Relaxed structures from a DFT study of aniline adsorbed on bare β-Si3N4(0001)

They can include metastable forms and reference structures, such as a clean host or a free molecule. Learned potentials proposed many of the starting structures, and made any amorphous part.

A slab (C6H25N61Si45), relaxed in r2SCAN+rVV10 with the first 60 atoms held:
137
Lattice="13.1581 0 0 -6.5791 11.3953 0 0 0 28" pbc="T T F"
H 10.907 0.976 5
H 6.859 1.361 5
H 1.971 1.461 5
H 4.328 4.775 5
H 0.28 5.159 5
H 8.55 5.26 5
H -2.251 8.573 5
H 6.859 8.957 5
H 1.971 9.058 5
H 4.546 1.866 5.36
H -0.657 2.727 5.36
H 9.268 3.005 5.359
H -2.033 5.664 5.36
H 5.922 6.525 5.36
H 2.689 6.803 5.359
H 4.546 9.463 5.36
H -0.657 10.323 5.36
H -3.89 10.602 5.359
N 8.772 0 6.197
Si 10.487 0.212 6.197
Si 7.731 1.379 6.197
Si 1.52 2.207 6.197
N -0.203 2.392 6.197
N 4.609 2.426 6.197
N 8.752 2.779 6.197
N 2.193 3.798 6.197
Si 3.908 4.011 6.197
Si 1.152 5.177 6.197
Si 8.099 6.006 6.197
N -1.97 6.225 6.197
N 6.376 6.191 6.197
N 2.173 6.577 6.197
N -4.386 7.597 6.197
Si -2.672 7.809 6.197
Si 7.731 8.975 6.197
Si 1.52 9.804 6.197
N -0.203 9.989 6.197
N 4.609 10.023 6.197
N -4.406 10.375 6.197
N 4.386 0 7.649
N 10.985 1.02 7.649
N 1.97 1.372 7.649
N 6.782 1.406 7.649
Si 5.059 1.591 7.649
Si -1.152 2.42 7.649
Si 9.251 3.586 7.649
N -2.193 3.799 7.649
N 4.406 4.818 7.649
N 0.203 5.205 7.649
N 8.549 5.171 7.649
Si -1.52 5.389 7.649
Si 5.427 6.218 7.649
Si 2.672 7.384 7.649
N 4.386 7.597 7.649
N -2.173 8.617 7.649
N 1.97 8.969 7.649
N 6.782 9.003 7.649
Si 5.059 9.188 7.649
Si -1.152 10.017 7.649
Si -3.908 11.183 7.649
Si 10.503 0.188 9.069
Si 7.753 1.383 9.071
Si 1.499 2.226 9.067
N -0.234 2.366 9.118
N 4.631 2.422 9.109
N 8.733 2.815 9.138
N 2.197 3.818 9.131
Si 3.934 4.017 9.125
Si 1.16 5.208 9.077
Si 8.068 6 9.1
N -1.927 6.198 9.127
N 6.354 6.171 9.093
N 2.157 6.614 9.108
N -4.378 7.592 9.123
Si -2.653 7.771 9.068
Si 7.752 8.998 9.064
Si 1.492 9.801 9.067
N -0.228 9.95 9.105
N 4.66 10.028 9.107
N -4.418 10.417 9.108
N 2.203 11.383 9.103
N 6.782 1.234 10.471
N 2.061 1.465 10.526
Si 5.078 1.51 10.529
N 4.377 7.628 10.538
N -2.219 8.612 10.529
N 2.001 9.007 10.53
N 6.825 8.975 10.522
N 10.878 1.04 10.553
Si -1.168 2.396 10.648
Si 9.214 3.618 10.644
N 4.389 4.841 10.597
N 0.235 5.132 10.565
N 8.581 5.238 10.59
Si 5.429 6.268 10.611
Si 2.683 7.401 10.617
Si 5.096 9.188 10.623
Si -1.163 9.991 10.618
Si -3.931 11.217 10.626
N -2.212 11.357 10.58
N 10.939 3.782 10.664
Si -1.505 5.368 10.66
Si 1.374 2.396 11.764
Si 1.424 5.235 11.784
Si -2.697 7.602 11.787
Si -5.2 9.109 11.77
Si 1.341 9.896 11.795
Si 3.845 11.331 11.758
Si 7.657 1.275 11.929
N 4.746 2.417 11.923
Si 7.973 6.167 11.917
N -0.208 2.378 12.028
N 8.538 2.758 11.994
N 6.38 6.394 11.954
N 2.214 6.61 12.031
N -0.244 9.987 12.037
N 4.669 9.989 12.038
Si 4.05 3.966 12.056
N -1.979 6.189 12.065
N -4.437 10.492 12.05
N -4.346 7.695 12.239
N 2.194 11.329 12.229
N 2.253 3.793 12.255
C 5.312 2.351 13.299
C 6.785 1.891 13.432
C 7.926 2.963 13.393
H 9.408 4.998 13.528
N 8.44 5.337 13.541
C 7.435 4.295 13.739
C 4.991 3.817 13.758
H 4.729 1.641 13.893
C 6.171 4.663 13.973
H 8.703 2.68 14.119
H 5.975 5.698 14.228
H 8.387 6.076 14.241
H 6.881 1.268 14.32
H 4.292 3.871 14.598
